Relaxed point defects in Sr2La2O5 (Cmcm)

Each is one defect in a periodic cell, named by the atoms that it adds and removes. Nearby atoms may have rearranged, and its site needn't be the most stable one. Unless it was free, the lattice is the bulk crystal's, which may come from another functional.

O in place of one Sr atom (La20O51Sr19, charge +2), loosely relaxed in r2SCAN:
90
Lattice="-8.8377 -5.9698 0 8.8377 -5.9698 0 0 0 14.918" pbc="T T T"
Sr 0.022 -11.862 0.025
O 0.026 -4.127 0.495
O -3.449 -4.22 0.633
O 3.497 -4.211 0.619
O -1.744 -10.169 0.683
O 1.789 -10.168 0.686
La -1.71 -2.773 1.585
La 1.767 -2.774 1.587
La -3.543 -8.896 1.704
La 3.6 -8.896 1.703
La 0.023 -8.643 1.793
O -5.334 -7.254 2.145
O -1.931 -7.295 2.065
O 1.993 -7.299 2.068
O 5.393 -7.257 2.15
O 0.031 -1.239 2.132
O 0.007 -10.005 3.718
Sr -3.324 -5.963 3.696
Sr 3.358 -5.975 3.733
Sr -7.025 -5.801 3.711
Sr 7.042 -5.794 3.723
O -5.088 -4.17 3.729
O -1.191 -4.202 3.696
O 1.181 -4.204 3.681
O 5.098 -4.168 3.725
O 0 -4.857 4.149
O -5.408 -7.265 5.297
O 5.332 -7.252 5.296
O -0.039 -1.257 5.301
O -1.98 -7.275 5.379
O 1.929 -7.282 5.381
La -0.028 -8.635 5.644
La -3.599 -8.884 5.741
La 3.543 -8.891 5.744
La -1.783 -2.767 5.844
La 1.713 -2.774 5.844
O -1.786 -10.158 6.754
O 1.74 -10.161 6.759
O -3.497 -4.21 6.832
O 3.443 -4.214 6.816
O -0.032 -4.116 6.971
Sr -0.023 -11.864 7.405
Sr -5.304 -5.99 7.451
Sr -1.801 -5.979 7.476
Sr 1.75 -5.977 7.471
Sr 5.257 -5.984 7.452
O -1.796 -1.773 8.048
O 1.742 -1.776 8.049
O -3.587 -7.763 8.141
O 3.538 -7.757 8.144
O -0.023 -7.722 8.064
La -1.785 -9.101 9.151
La 1.736 -9.103 9.153
La -3.567 -3.152 9.206
La -0.029 -3.138 9.202
La 3.507 -3.148 9.206
O -0.027 -10.709 9.595
O -5.338 -4.732 9.591
O -1.782 -4.74 9.642
O 1.726 -4.741 9.636
O 5.282 -4.727 9.592
O -5.34 -7.851 11.184
O -1.765 -7.892 11.182
O 1.769 -7.891 11.183
O 5.338 -7.849 11.182
Sr -3.531 -6.151 11.2
Sr -7.063 -6.062 11.174
Sr 0.001 -6.136 11.177
Sr 3.529 -6.149 11.192
Sr 7.061 -6.059 11.176
O -0.002 -1.86 11.166
O -1.735 -4.751 12.737
O 1.788 -4.758 12.735
O 0.025 -10.712 12.761
O -5.281 -4.731 12.774
O 5.333 -4.733 12.776
La -1.737 -9.104 13.214
La 1.787 -9.102 13.213
La 0.03 -3.154 13.161
La 3.562 -3.153 13.162
La -3.514 -3.148 13.16
O -3.539 -7.755 14.205
O 3.586 -7.759 14.214
O 0.025 -7.732 14.305
O -1.739 -1.78 14.308
O 1.786 -1.783 14.311
Sr -5.258 -5.992 14.907
Sr -1.74 -5.979 14.907
Sr 1.788 -5.978 14.912
Sr 5.299 -5.991 14.912
